Relaxed surfaces of V3O7 (Pmmn)

Miller indices refer to the conventional cell with roughly a = 10.4 Å, b = 5.2 Å, c = 4.4 Å. A slab's termination, or an adsorbate's site, needn't be the most stable one. Unless it was free, the lattice is the bulk crystal's, which may come from another functional.

A (001) slab (84 O and 36 V atoms), relaxed in r2SCAN:
120
Lattice="10.7206 0 0 0 10.5414 0 0 0 27.5489" pbc="T T F"
O 4.02 5.533 7.267
O 9.38 5.533 7.267
O 1.348 7.906 7.291
O 6.709 7.906 7.291
O 4.02 10.279 7.267
O 9.38 10.279 7.267
V 4.022 5.473 8.824
V 9.382 5.473 8.824
V 1.343 7.906 8.849
V 6.703 7.906 8.85
V 4.022 10.339 8.824
V 9.382 10.339 8.824
O 2.767 1.256 9.326
O 5.271 1.256 9.327
O 8.127 1.256 9.326
O 10.632 1.256 9.327
O 2.767 4.015 9.326
O 5.271 4.015 9.327
O 8.127 4.015 9.326
O 10.632 4.015 9.327
O 0.105 6.47 9.357
O 2.58 6.47 9.361
O 5.465 6.47 9.356
O 7.941 6.47 9.361
O 0.105 9.342 9.357
O 2.58 9.342 9.361
O 5.465 9.343 9.356
O 7.941 9.342 9.361
V 1.34 0.237 9.883
V 6.701 0.237 9.883
V 4.018 2.635 9.927
V 9.379 2.635 9.927
V 1.34 5.034 9.883
V 6.701 5.034 9.883
O 1.34 0.34 11.449
O 6.7 0.34 11.449
O 1.34 4.931 11.449
O 6.7 4.931 11.449
O 4.016 2.635 11.503
O 9.376 2.635 11.503
O 4.02 5.577 11.698
O 9.38 5.577 11.698
O 1.342 7.906 11.664
O 6.702 7.906 11.664
O 4.02 10.235 11.698
O 9.38 10.235 11.698
V 1.341 7.906 13.242
V 6.701 7.906 13.242
V 4.02 5.498 13.265
V 9.381 5.498 13.265
V 4.02 10.314 13.265
V 9.381 10.314 13.265
O 2.777 1.227 13.772
O 5.261 1.227 13.773
O 8.138 1.227 13.772
O 10.621 1.227 13.773
O 2.777 4.043 13.772
O 5.261 4.043 13.773
O 8.138 4.043 13.772
O 10.621 4.043 13.773
O 0.099 6.498 13.776
O 2.582 6.498 13.777
O 5.459 6.498 13.776
O 7.942 6.498 13.777
O 0.099 9.314 13.776
O 2.582 9.314 13.777
O 5.459 9.314 13.776
O 7.942 9.314 13.777
V 1.339 0.227 14.284
V 6.699 0.227 14.284
V 4.018 2.635 14.307
V 9.379 2.635 14.307
V 1.339 5.044 14.284
V 6.699 5.044 14.284
O 1.339 0.306 15.851
O 6.7 0.307 15.851
O 4.018 2.635 15.885
O 9.378 2.635 15.885
O 1.339 4.964 15.851
O 6.7 4.964 15.851
O 1.344 7.906 16.046
O 6.704 7.906 16.046
O 4.019 5.611 16.1
O 9.38 5.611 16.1
O 4.019 10.201 16.1
O 9.38 10.202 16.1
V 1.341 7.906 17.622
V 6.701 7.906 17.622
V 4.019 5.507 17.666
V 9.379 5.507 17.666
V 4.019 10.305 17.666
V 9.379 10.305 17.666
O 2.779 1.199 18.188
O 5.255 1.199 18.193
O 8.139 1.199 18.188
O 10.615 1.199 18.192
O 2.779 4.072 18.188
O 5.255 4.072 18.193
O 8.139 4.072 18.188
O 10.615 4.072 18.192
O 0.088 6.526 18.222
O 2.593 6.527 18.223
O 5.448 6.527 18.221
O 7.953 6.527 18.223
O 0.088 9.286 18.222
O 2.593 9.285 18.223
O 5.448 9.286 18.221
O 7.953 9.285 18.223
V 1.338 0.203 18.725
V 6.698 0.202 18.725
V 4.016 2.635 18.699
V 9.377 2.635 18.699
V 1.338 5.068 18.725
V 6.698 5.068 18.725
O 1.339 0.263 20.282
O 6.7 0.262 20.282
O 4.011 2.635 20.258
O 9.372 2.635 20.258
O 1.339 5.008 20.282
O 6.7 5.009 20.282

A (111) slab (112 O and 48 V atoms), relaxed in r2SCAN:
160
Lattice="6.9347 0 0 1.3515 22.1529 0 0 0 26.8896" pbc="T T F"
O 3.459 4.628 7.066
O 7.602 15.703 7.066
O 2.123 1.705 7.321
O 6.265 12.782 7.323
O 4.307 7.184 7.477
O 1.513 18.26 7.474
O 7.025 5.055 7.699
O 4.235 16.129 7.7
O 1.988 10.945 7.797
O 6.131 22.023 7.795
V 3.1 3.096 7.97
V 7.243 14.172 7.971
O 4.496 10.184 8.09
O 1.705 21.261 8.089
V 3.597 5.992 8.196
V 7.739 17.069 8.194
V 1.407 0.502 8.426
V 5.551 11.578 8.427
O 4.447 2.591 8.641
O 6.878 8.349 8.639
O 1.657 13.667 8.641
O 4.085 19.425 8.638
O 2.062 6.565 8.895
O 6.205 17.642 8.894
V 2.978 10.664 8.968
V 7.121 21.741 8.966
V 0.776 5.063 9.108
V 4.921 16.139 9.11
O 6.918 1.238 9.183
O 2.198 3.843 9.228
O 4.126 12.313 9.185
O 6.343 14.92 9.231
O 2.489 0.159 9.531
O 6.633 11.235 9.533
O 4.527 5.47 9.683
O 1.736 16.548 9.68
V 0.871 7.878 9.799
V 5.014 18.954 9.799
O 2.19 9.306 9.926
O 6.332 20.383 9.925
O 6.695 3.796 10.09
O 3.904 14.872 10.091
O 6.891 6.305 10.459
O 4.1 17.381 10.46
O 5.017 0.587 10.555
O 2.226 11.663 10.557
V 6.217 2.072 10.776
V 3.426 13.149 10.777
V 5.67 5.077 10.858
V 2.878 16.153 10.857
O 4.707 9.939 11.02
O 1.914 21.015 11.019
O 7.124 8.854 11.384
O 4.332 19.931 11.383
V 1.443 10.329 11.488
V 5.585 21.407 11.486
O 4.916 3.258 11.598
O 2.124 14.335 11.596
O 2.584 7.112 11.836
O 6.726 18.189 11.835
O 0.327 1.683 11.903
O 4.469 12.759 11.904
V 5.669 9.629 12.222
V 2.877 20.706 12.221
O 2.802 0.058 12.315
O 6.946 11.134 12.316
O 4.842 5.57 12.407
O 2.05 16.647 12.405
O 0.459 4.586 12.58
O 4.601 15.661 12.582
O 2.438 10.036 12.675
O 6.58 21.112 12.674
O 2.707 2.81 13.109
V 4.204 3.857 13.11
V 3.521 6.861 13.091
O 4.796 8.32 13.135
O 6.851 13.886 13.11
V 1.412 14.934 13.109
V 7.664 17.937 13.089
O 2.004 19.397 13.134
V 2.062 1.083 13.799
V 1.379 4.086 13.78
O 2.876 5.134 13.78
O 4.931 10.7 13.756
V 6.206 12.159 13.8
V 5.523 15.162 13.781
O 7.019 16.21 13.78
O 2.138 21.776 13.754
O 7.289 8.984 14.216
O 4.497 20.061 14.214
O 5.124 3.358 14.309
O 2.333 14.435 14.308
O 0.741 2.373 14.483
O 4.885 13.449 14.485
O 2.781 7.885 14.575
O 6.924 18.962 14.573
V 4.058 9.39 14.669
V 1.266 20.467 14.667
O 5.256 6.261 14.987
O 2.465 17.337 14.985
O 2.999 0.831 15.053
O 7.144 11.907 15.054
O 0.667 4.685 15.292
O 4.811 15.761 15.294
V 1.349 8.69 15.403
V 5.492 19.767 15.402
O 2.603 10.165 15.507
O 6.746 21.242 15.505
O 5.02 9.081 15.871
O 2.228 20.158 15.869
V 6.848 2.867 16.031
V 4.057 13.943 16.033
V 6.301 5.871 16.113
V 3.509 16.948 16.112
O 0.566 7.356 16.334
O 4.709 18.433 16.333
O 5.627 1.639 16.43
O 2.835 12.715 16.429
O 5.823 4.147 16.8
O 3.03 15.224 16.799
O 0.603 9.713 16.965
O 4.745 20.79 16.963
V 4.712 0.066 17.09
V 1.921 11.142 17.091
O 1.056 2.474 17.207
O 5.198 13.549 17.21
O 3.094 7.784 17.358
O 7.237 18.861 17.357
O 3.385 4.101 17.662
O 5.6 6.706 17.707
O 7.526 15.176 17.659
O 2.808 17.783 17.705
V 4.807 2.881 17.781
V 2.014 13.957 17.78
V 6.749 8.355 17.923
V 3.957 19.433 17.922
O 3.521 1.379 17.995
O 7.665 12.454 17.996
O 1.136 5.352 18.249
O 5.278 16.429 18.249
O 2.85 10.671 18.251
O 6.991 21.747 18.251
V 4.176 7.442 18.464
V 1.384 18.519 18.462
V 1.986 1.951 18.694
V 6.13 13.028 18.696
O 5.23 8.836 18.801
O 2.438 19.913 18.799
V 2.483 4.848 18.92
V 6.626 15.924 18.918
O 0.804 8.073 19.095
O 4.947 19.151 19.093
O 5.493 2.889 19.191
O 2.7 13.967 19.19
O 1.276 0.76 19.412
O 5.421 11.836 19.416
O 3.46 6.238 19.569
O 7.604 17.315 19.566
O 2.124 3.316 19.824
O 6.268 14.393 19.824

A (310) slab (112 O and 48 V atoms, net moment 2 μB), relaxed in r2SCAN with the first 64 atoms held:
160
Lattice="8.8 0 0 -4.4008 19.228 0 0 0 26.3154" pbc="T T F"
V 0.517 4.806 11.3
O 2.094 4.805 11.3
V 4.917 4.806 11.3
O 6.494 4.805 11.3
O -2.095 14.423 11.298
V -0.518 14.422 11.298
O 2.305 14.423 11.298
V 3.882 14.422 11.298
O -0.012 6.617 11.796
O 4.388 6.617 11.796
O 2.074 8.315 11.762
O 6.474 8.315 11.762
V 0.507 8.367 11.841
V 4.907 8.367 11.841
O 0.012 16.232 11.795
O 4.412 16.232 11.795
O -2.075 17.929 11.762
O 2.325 17.929 11.762
V -0.508 17.981 11.841
V 3.892 17.981 11.841
O -0.012 0.591 12.379
O 4.388 0.591 12.379
O 0.013 10.206 12.379
O 4.413 10.206 12.379
O -0.013 4.539 13.158
O 4.387 4.539 13.158
O 0.012 14.154 13.157
O 4.412 14.154 13.157
V -0.508 6.378 13.696
V 3.893 6.378 13.696
O 0.012 8.128 13.741
O 4.412 8.128 13.741
V 0.507 15.992 13.696
V 4.907 15.992 13.696
O -0.014 17.741 13.742
O 4.386 17.741 13.742
O 2.325 6.43 13.775
O 6.725 6.43 13.775
O -2.326 16.044 13.775
O 2.074 16.044 13.775
V 0.517 0.323 14.238
O 2.094 0.323 14.239
V 4.917 0.323 14.238
O 6.494 0.323 14.239
O -2.095 9.94 14.237
V -0.517 9.939 14.237
O 2.305 9.94 14.237
V 3.883 9.939 14.237
O -0.012 2.134 14.734
O 4.388 2.134 14.734
O 2.074 3.832 14.701
O 6.474 3.832 14.701
O 0.013 11.749 14.734
O 4.413 11.749 14.734
O -2.075 13.446 14.701
O 2.325 13.446 14.701
V 0.507 3.884 14.78
V 4.907 3.884 14.78
V -0.508 13.498 14.78
V 3.892 13.498 14.78
O 0.013 5.723 15.317
O 4.413 5.723 15.317
O -0.013 15.336 15.318
O 4.387 15.336 15.318
O 0.085 5.452 6.66
O 4.446 14.923 6.689
O 4.335 4.217 7.23
O 0.132 13.934 7.224
O -0.96 18.908 7.228
O 5.365 9.273 7.326
O 3.897 7.101 7.77
O 2.26 9.332 7.805
O 0.538 16.812 7.791
O 4.469 17.399 7.772
O 6.496 6.077 7.92
O -0.106 7.851 7.858
O 7.521 3.311 8.029
V 4.794 5.712 7.95
V -0.51 6.126 7.952
V -0.336 15.414 7.977
O -2.047 15.749 7.969
V 4.964 15.695 7.96
O 2.166 19.101 8.066
O 5.837 12.877 8.239
V 4.129 9.091 8.28
V 0.221 18.836 8.265
V 0.7 9.319 8.422
V 3.776 18.874 8.44
O 2.094 3.272 8.534
O 2.373 13.005 8.542
O 0.26 1.267 8.842
V 0.091 3.232 8.813
V 3.719 3.299 8.832
O 0.211 11.109 8.763
V 0.758 12.996 8.802
O 4.436 1.525 8.87
O 4.036 10.948 8.938
V 4.401 12.824 8.898
O 0.144 5.209 9.34
O 4.307 14.824 9.36
O 4.325 5.085 9.508
O 0.13 14.761 9.525
O 4.341 8.91 10.209
O 0.094 9.075 10.187
O -0.016 18.613 10.181
O 4.345 18.614 10.213
O -1.938 10.955 10.642
V 0.543 1.243 10.739
V 4.844 1.323 10.716
O 6.425 1.362 10.743
O 0.034 2.994 10.741
V -0.368 10.926 10.697
O 0.111 12.659 10.702
O 2.115 1.277 10.831
O 4.3 3.031 10.791
V 3.812 10.849 10.755
O 4.362 12.597 10.817
O 2.232 10.901 10.896
O 4.44 0.045 16.034
O 8.775 0.066 16.029
O 0.033 9.674 16.02
O 4.357 9.66 16.038
V -0.437 1.92 16.714
O 2.346 1.896 16.712
V 3.919 1.888 16.7
O 6.793 1.993 16.745
O 0.115 3.687 16.67
O 4.391 3.671 16.659
V 0.501 11.523 16.686
O 2.075 11.549 16.716
V 4.818 11.51 16.725
O -2.413 11.564 16.74
O 0.004 13.288 16.652
O 4.291 13.293 16.672
V 3.957 5.522 17.388
V 0.439 5.551 17.385
V 0.441 15.153 17.38
V 3.956 15.151 17.385
O 2.214 5.446 17.462
O 0.184 7.302 17.507
O 4.388 7.282 17.542
O 2.181 15.033 17.484
O 0.046 16.914 17.539
O 4.185 16.91 17.499
V -0.364 9.013 17.6
V 3.898 8.99 17.604
V -4.039 18.608 17.601
V 0.508 18.632 17.608
O -1.932 8.884 17.733
O -2.473 18.451 17.73
O 2.323 8.938 17.773
O 2.083 18.606 17.784
O -0.049 1.039 18.228
O 4.32 1.017 18.222
O 4.449 10.611 18.237
O 0.083 10.666 18.211
O -0.16 5.113 18.766
O 4.506 5.055 18.781
O -0.151 14.684 18.754
O 4.571 14.731 18.765

A (010) slab (84 O and 36 V atoms), relaxed in r2SCAN:
120
Lattice="8.8 0 0 0 10.5414 0 0 0 30.4444" pbc="T T F"
O 4.126 8.714 7.106
O 8.589 6.78 7.174
O 4.414 3.913 7.533
O 4.146 0.968 7.584
O 8.657 4.12 7.628
O 8.475 1.208 7.745
O 2.129 5.731 8.041
V 4.655 9.818 8.094
O 6.384 9.851 8.064
V 0.349 5.754 8.211
O 1.974 2.616 8.386
V 4.618 2.391 8.496
V 0.402 2.703 8.585
V 3.67 5.125 8.642
O 6.224 2.114 8.672
V 7.523 0.44 8.973
O 4.366 6.338 9.773
O 4.272 9.386 9.808
O 4.122 3.861 9.899
O 8.798 6.465 9.862
O 8.52 9.62 9.897
O 4.098 1.462 10.05
O 0.214 3.913 10.009
O 8.715 1.565 10.106
O 6.334 0.381 10.697
O 6.412 4.843 11.028
O 2.293 7.893 11.036
V 3.87 7.879 11.036
O 6.611 7.913 11.005
V 8.189 7.977 11.027
O 2.065 0.221 11.1
V 4.739 0.304 11.09
V 0.493 0.269 11.197
V 4.854 4.981 11.19
V 0.545 5.088 11.197
O 2.128 5.162 11.197
O 4.417 6.465 12.326
O 4.35 9.309 12.297
O 8.683 6.575 12.368
O 8.742 9.309 12.356
O 4.41 4.004 12.649
O 0.005 1.185 12.71
O 4.462 1.173 12.67
O 0.025 4.138 12.703
O 6.676 5.591 13.835
V 8.25 5.572 13.817
O 2.358 10.2 13.846
V 3.928 10.246 13.828
O 6.676 10.197 13.794
V 8.248 10.27 13.837
V 4.947 2.624 13.89
O 6.525 2.637 13.882
V 0.467 2.655 13.924
V 3.928 5.514 13.854
O 2.363 5.621 13.867
O 2.044 2.64 13.98
O 4.406 1.195 15.104
O 8.683 1.204 15.116
O 4.403 4.055 15.114
O 8.709 4.085 15.137
O 4.442 6.517 15.255
O 8.788 6.536 15.291
O 4.442 9.278 15.254
O 8.784 9.285 15.266
O 2.232 7.902 16.395
V 0.444 0.252 16.549
O 2.007 0.391 16.511
V 3.809 7.899 16.47
V 4.92 0.244 16.562
O 6.496 0.24 16.563
O 2 4.939 16.558
V 0.434 5.048 16.569
V 4.904 5.025 16.572
O 6.48 5.013 16.62
O 6.767 7.917 16.591
V 8.336 7.891 16.563
O 4.294 6.446 17.684
O 0.044 9.276 17.697
O 4.303 9.352 17.681
O 8.765 6.543 17.785
O 4.492 1.248 18.007
O 8.736 1.23 18.021
O 4.419 4.015 18.008
O 8.743 4.06 18.033
V 3.823 5.493 19.206
V 3.828 10.291 19.201
V 8.313 10.284 19.204
O 2.25 10.499 19.208
V 4.961 2.64 19.311
V 0.463 2.657 19.304
O 2.04 2.657 19.289
O 2.251 5.52 19.304
V 8.309 5.49 19.321
O 6.543 2.638 19.353
O 6.766 10.066 19.406
O 6.699 5.62 19.731
O 4.443 6.729 20.314
O 4.076 9.103 20.383
O 4.442 1.11 20.499
O 0.046 4.127 20.508
O 4.495 4.199 20.506
O 0.495 9.067 20.461
O 0.02 1.111 20.617
O 0.181 6.515 20.754
V 5.58 5.423 21.391
O 6.82 7.862 21.548
V 0.774 10.392 21.577
V 4.063 7.875 21.857
V 8.378 7.872 21.889
V 4.112 0.403 22.146
O 2.311 0.329 22.21
O 6.911 4.678 22.239
V 8.674 5.066 22.154
O 2.515 7.793 22.171
O 4.761 6.382 22.638
O 4.628 9.354 22.752
O 8.651 9.61 22.756
O 0.794 4.185 23.067
O 8.588 6.684 23.117
O 4.611 1.466 23.178

A (100) slab (112 O and 48 V atoms), relaxed in r2SCAN:
160
Lattice="8.8 0 0 -0.0005 10.7206 0 0 0 35.6427" pbc="T T F"
O 6.866 1.877 6.968
O 2.464 6.207 6.981
V 7.381 1.939 8.44
V 2.981 6.149 8.453
O 4.262 2.575 8.629
O 8.663 5.507 8.624
O 8.624 8.191 8.744
O 4.224 10.629 8.743
O 0.359 2.693 8.765
O 4.757 5.395 8.767
O 8.563 0.398 8.88
O 4.168 7.689 8.881
O 6.909 3.657 9.382
O 2.512 4.429 9.39
V 4.098 3.929 9.607
V 8.495 4.158 9.604
O 6.218 1.284 9.818
O 1.819 6.801 9.815
O 2.255 9.326 9.844
V 3.827 9.253 9.77
O 6.64 9.475 9.833
V 8.214 9.554 9.766
V 4.583 1.184 9.961
V 0.178 6.898 9.962
V 0.777 1.398 10.223
O 2.377 1.365 10.183
V 5.183 6.688 10.225
O 6.784 6.716 10.183
O 4.393 2.853 11.079
O 8.794 5.226 11.077
O 0.231 2.723 11.227
O 4.632 5.36 11.229
O 4.591 8.124 11.213
O 8.755 8.2 11.212
O 4.36 10.612 11.209
O 0.184 10.686 11.212
O 6.564 3.9 12.545
V 4.99 4.003 12.543
V 0.594 4.08 12.544
O 2.169 4.182 12.545
O 2.134 9.277 12.634
V 0.563 9.377 12.589
V 4.988 9.427 12.595
O 6.561 9.527 12.636
O 0.092 2.819 13.976
O 4.41 2.785 13.96
O 0.01 5.302 13.956
O 4.493 5.265 13.977
O 4.471 8.164 13.992
O 8.791 8.17 14
O 0.065 10.642 13.993
O 4.398 10.638 13.998
O 2.151 1.361 14.904
O 6.502 1.358 14.856
O 2.1 6.729 14.851
O 6.552 6.725 14.907
V 0.583 1.372 14.972
V 4.936 1.363 14.974
V 0.535 6.721 14.972
V 4.984 6.715 14.972
V 3.95 4.044 15.422
V 8.347 4.042 15.418
O 6.78 4.027 15.508
O 2.382 4.06 15.51
V 3.942 9.398 15.457
V 8.345 9.409 15.462
O 2.376 9.384 15.56
O 6.779 9.422 15.571
O 0.08 0.137 16.436
O 4.458 0.116 16.447
O 0.07 2.61 16.425
O 4.459 2.607 16.428
O 0.058 5.477 16.424
O 4.47 5.48 16.425
O 0.063 7.968 16.447
O 4.475 7.952 16.435
V 3.934 1.365 17.845
O 6.757 1.368 17.823
V 8.334 1.374 17.838
O 2.353 6.709 17.823
V 3.931 6.718 17.838
V 8.337 6.715 17.844
O 2.357 1.379 17.859
O 6.76 6.722 17.858
O 0.06 0.124 19.239
O 4.463 5.479 19.24
O 4.456 0.12 19.255
O 0.046 2.617 19.255
O 4.487 2.589 19.257
O 0.06 5.476 19.256
O 0.084 7.946 19.257
O 4.44 7.972 19.251
O 2.397 4.02 20.139
O 2.348 9.424 20.148
O 6.797 9.381 20.134
V 3.963 4.039 20.237
O 6.749 4.064 20.152
V 3.915 9.407 20.249
V 8.362 9.401 20.232
V 8.317 4.048 20.255
V 0.522 1.375 20.713
V 4.98 1.353 20.713
V 0.58 6.713 20.713
V 4.921 6.734 20.712
O 6.549 1.331 20.779
O 2.086 1.392 20.837
O 2.149 6.693 20.779
O 6.486 6.754 20.835
O 4.504 2.806 21.708
O 8.756 2.787 21.718
O 0.048 5.274 21.699
O 4.421 5.276 21.69
O 4.355 8.149 21.714
O 0.103 8.168 21.705
O 0.019 10.635 21.688
O 4.447 10.632 21.695
O 2.104 3.885 23.038
O 6.503 9.244 23.036
V 0.538 4.016 23.129
V 5.01 4.077 23.108
V 0.609 9.438 23.107
V 4.937 9.376 23.127
O 6.584 4.208 23.156
O 2.183 9.569 23.153
O 4.282 5.248 24.422
O 8.683 10.609 24.421
O 4.678 0.033 24.46
O 4.609 2.804 24.506
O 0.278 5.393 24.462
O 0.21 8.164 24.504
O 8.797 2.836 24.614
O 4.396 8.196 24.613
V 5.197 1.339 25.494
V 0.796 6.7 25.494
O 6.792 1.449 25.565
O 2.391 6.809 25.567
V 0.207 1.183 25.654
O 1.848 1.194 25.735
V 4.607 6.544 25.653
O 6.249 6.555 25.733
O 2.144 3.882 25.829
O 6.543 9.242 25.827
V 3.742 3.866 25.887
V 8.141 9.227 25.884
V 8.697 3.891 26.148
V 4.297 9.252 26.147
O 7.092 4.309 26.399
O 2.693 9.671 26.399
O 4.092 2.34 26.792
O 8.491 7.701 26.79
O 4.207 5.222 26.873
O 8.606 10.581 26.872
O 4.812 0.099 26.972
O 0.411 5.459 26.973
O 0.058 2.514 27.082
O 4.458 7.874 27.082
V 2.996 0.718 27.228
V 7.394 6.078 27.226
O 2.429 0.784 28.682
O 6.826 6.145 28.679

A (310) slab (112 O and 48 V atoms, net moment 2 μB), relaxed in r2SCAN:
160
Lattice="8.8 0 0 -4.4008 19.228 0 0 0 25.5368" pbc="T T F"
O 3.792 6.168 5.511
V 3.881 6.021 7.065
O 1.072 9.318 7.141
O -0.851 19.137 7.194
O -0.029 4.246 7.264
O 4.434 4.332 7.298
O 4.753 13.809 7.283
O -0.017 13.936 7.351
O 2.878 15.584 7.539
O 4.628 7.59 7.611
O 2.191 6.074 7.669
O -0.35 7.157 7.8
O -2.015 9.388 7.776
O -2.2 15.73 7.817
V 4.401 15.493 7.917
O 4.607 17.445 7.86
V 0.516 5.75 7.96
O 0.268 16.905 7.997
O 2.16 18.936 7.99
V -0.131 9.184 8.146
V -0.607 15.47 8.081
V 5.184 9.165 8.224
V 0.253 18.826 8.269
V 3.788 18.828 8.428
O 4.613 11.081 8.559
O -0.027 1.484 8.696
V 5.05 12.867 8.75
V -0.431 3.247 8.81
O 2.551 3.324 8.808
O 6.8 3.348 8.79
V 4.127 3.425 8.845
O -0.069 11.18 8.781
V 0.385 12.989 8.827
O 1.954 12.999 8.79
O 4.669 1.612 8.911
O -2.174 12.911 8.864
O 0.191 5.102 9.531
O 4.512 14.817 9.52
O 4.489 5.06 9.622
O -0.176 14.737 9.651
O 0.073 8.966 10.029
O 4.629 9.036 9.965
O -0.02 18.629 10.179
O 4.275 18.724 10.245
O 2.429 10.782 10.407
V 4.001 10.808 10.482
V -0.424 10.918 10.612
O 4.43 12.609 10.56
O 2.047 1.268 10.677
V 4.957 1.344 10.731
O -0.016 3.005 10.688
O -1.996 10.875 10.729
V 0.477 1.237 10.758
O 0.029 12.632 10.824
O 6.531 1.292 10.864
O 4.49 3.033 10.927
O 6.578 4.844 11.319
V 4.994 4.866 11.31
O 2.384 14.377 11.349
V 3.958 14.38 11.334
O 2.15 4.649 11.425
V 0.582 4.755 11.391
O -2.147 14.306 11.546
V -0.567 14.392 11.516
O 2.152 8.288 11.556
O 4.481 6.6 11.691
O 6.693 8.288 11.66
V 0.587 8.351 11.661
V 5.121 8.412 11.733
O 0.098 6.584 11.805
O 4.411 16.232 11.788
O -2.089 17.964 11.768
V -0.518 18.028 11.823
O 2.3 17.9 11.872
V 3.872 17.935 11.947
O -0.031 16.239 11.976
O 0.188 10.186 12.187
O 4.433 10.293 12.167
O 4.342 0.6 12.335
O 0.078 0.668 12.406
O 4.434 4.614 13.145
O 0.021 4.535 13.213
O 4.409 14.08 13.225
O -0.006 14.219 13.407
V 3.901 6.438 13.54
O 2.327 6.495 13.618
O 4.498 8.143 13.582
O 0.114 8.203 13.599
V -0.346 6.46 13.727
V 4.954 15.977 13.689
O 6.892 6.52 13.841
O -2.091 10.101 13.848
O 4.315 17.804 13.764
O -0.04 17.861 13.829
O -2.275 16.059 13.857
V 0.366 16.088 13.869
V 4.043 9.946 13.998
V -0.519 9.997 13.976
O 1.93 16.09 13.993
O 6.544 0.501 14.065
O 2.474 9.917 14.11
V 4.969 0.453 14.154
V 0.436 0.376 14.296
O 2.008 0.334 14.406
O 4.425 2.246 14.716
O 0.066 11.689 14.677
O 2.144 3.912 14.772
V 0.572 4.001 14.834
O 6.478 4.027 14.849
O 4.446 11.717 14.756
O 2.332 13.411 14.813
V 3.905 13.444 14.837
O -0.014 2.23 14.881
V 4.904 3.996 14.865
O -2.001 13.41 15.027
V -0.423 13.416 15.019
O 4.404 5.885 15.23
O 0.198 5.81 15.357
O 4.364 15.31 15.445
O -0.147 15.423 15.646
O -0.178 9.541 15.82
O 4.814 9.461 15.753
O 8.518 0.143 16.13
O 4.744 0.191 16.095
V 3.985 2.033 16.649
O 2.12 11.161 16.629
V 4.881 11.197 16.634
V 0.54 11.265 16.61
V 8.25 2.14 16.701
O 4.373 3.934 16.694
O 0.13 12.945 16.739
O 2.421 1.911 16.779
O 6.665 2.177 16.761
O 0.081 3.824 16.751
O 3.204 7.687 16.838
O 4.361 13.142 16.82
O -2.378 11.37 16.92
V 3.854 5.857 17.031
V 4.767 14.836 17.121
V 4.618 8.543 17.254
V -0.688 15.808 17.344
V -0.598 8.854 17.368
V 0.517 5.563 17.533
O 6.57 8.543 17.512
O -2.356 15.269 17.535
O 0.285 7.415 17.556
O 2.206 5.399 17.742
V 0.572 18.9 17.709
O -0.504 17.521 17.837
V 3.957 18.922 17.815
O 5.023 6.578 17.953
O 4.245 9.911 18.131
O 0.026 10.285 18.127
O 3.738 15.454 18.137
O 2.211 18.457 18.096
O -0.162 1.356 18.296
O -3.727 17.943 18.349
O 4.483 1.089 18.421
O 0.182 15.011 18.367
O -0.151 5.244 18.915

A (110) slab (84 O and 36 V atoms), relaxed in r2SCAN with the first 44 atoms held:
120
Lattice="8.8 0 0 -4.4003 11.8259 0 0 0 28.8952" pbc="T T F"
O -0.012 1.05 12.059
O 4.388 1.05 12.059
O 0.013 6.963 12.058
O 4.413 6.963 12.058
O 2.074 5.016 12.462
O 6.474 5.016 12.462
V 0.507 5.1 12.506
V 4.907 5.1 12.506
O -2.075 10.929 12.463
O 2.325 10.929 12.463
V -0.508 11.013 12.505
V 3.893 11.013 12.505
O -0.012 3.56 13.335
O 4.388 3.56 13.335
O 0.013 9.473 13.334
O 4.413 9.473 13.334
V 0.517 1.741 13.805
O 2.094 1.741 13.806
V 4.917 1.741 13.805
O 6.494 1.741 13.806
O -2.094 7.655 13.803
V -0.517 7.655 13.803
O 2.306 7.655 13.803
V 3.883 7.655 13.803
O 0.012 5.837 14.273
O 4.412 5.837 14.273
O -0.013 11.749 14.274
O 4.387 11.749 14.274
V -0.507 4.296 15.103
V 3.893 4.296 15.103
O 2.326 4.38 15.146
O 6.726 4.38 15.146
V 0.507 10.209 15.103
V 4.907 10.209 15.103
O -2.326 10.293 15.146
O 2.074 10.293 15.146
O 0.012 8.347 15.549
O 4.412 8.347 15.549
O -0.013 2.433 15.55
O 4.387 2.433 15.55
O 0.013 4.533 16.836
O 4.413 4.533 16.836
O -0.012 10.446 16.837
O 4.388 10.446 16.837
O 3.509 1.58 6.248
O 0.658 7.579 6.287
O 6.103 1.615 7.214
O -2.144 7.741 7.305
V -0.361 7.173 7.42
V 4.423 1.306 7.509
O -0.343 3.16 7.622
O 4.857 9.936 7.639
V 7.372 2.184 8.44
V -2.961 8.765 8.415
O -0.123 11.582 8.385
O -0.121 5.705 8.506
O 8.293 0.424 8.733
O 4.365 5.942 8.734
O 2.277 4.131 8.847
O 6.109 3.708 8.893
O 2.048 10.004 8.852
O 4.013 2.263 9.004
V 3.661 10.355 9.028
V 0.664 4.081 9.053
V 4.514 4.174 9.12
O 0.195 8.035 9.073
O -1.807 9.647 9.207
V 0.151 9.896 9.162
O 4.441 8.442 9.588
O -0.026 2.545 9.926
O 6.179 1.209 10.032
O 2.067 0.79 10.138
V 4.62 0.789 10.201
O -1.962 6.9 10.18
V 0.477 0.888 10.313
V -0.383 6.694 10.261
V 3.919 6.804 10.252
O 2.339 6.868 10.267
O 0.072 4.912 10.727
O 4.335 10.831 10.707
O 4.329 4.744 10.834
O 0.109 10.73 10.81
O 2.122 2.541 17.279
V 0.54 2.554 17.278
O 6.478 2.628 17.325
V 4.905 2.655 17.293
O -2.131 8.515 17.284
V -0.551 8.459 17.269
O 2.317 8.486 17.308
V 3.892 8.526 17.3
O -0.179 6.855 17.75
O 0.102 0.968 17.756
O 4.356 6.962 18.005
O 4.486 1.054 18.087
V -0.376 5.208 18.623
O 2.299 5.235 18.628
V 3.88 5.168 18.639
V -3.962 11.14 18.623
O -2.392 11.105 18.614
V 0.438 11.069 18.604
O 6.863 5.098 18.715
O 2.012 11.069 18.685
O 4.29 3.366 18.951
O -0.036 9.167 19.021
O 4.405 9.297 18.991
O 0.126 3.313 19.058
V 3.984 1.659 19.983
V 4.814 7.691 20.021
O 0.046 0.274 20.1
O 4.397 5.912 20.149
O 0.046 6.174 20.1
O -0.177 11.689 20.146
O -2.249 7.812 20.245
V 0.527 1.991 20.299
V -0.479 7.871 20.268
O 2.29 1.956 20.393
O 4.908 2.151 21.145
O 4.134 8.198 21.333
O -0.029 2.47 21.676
O 0.009 8.379 21.66
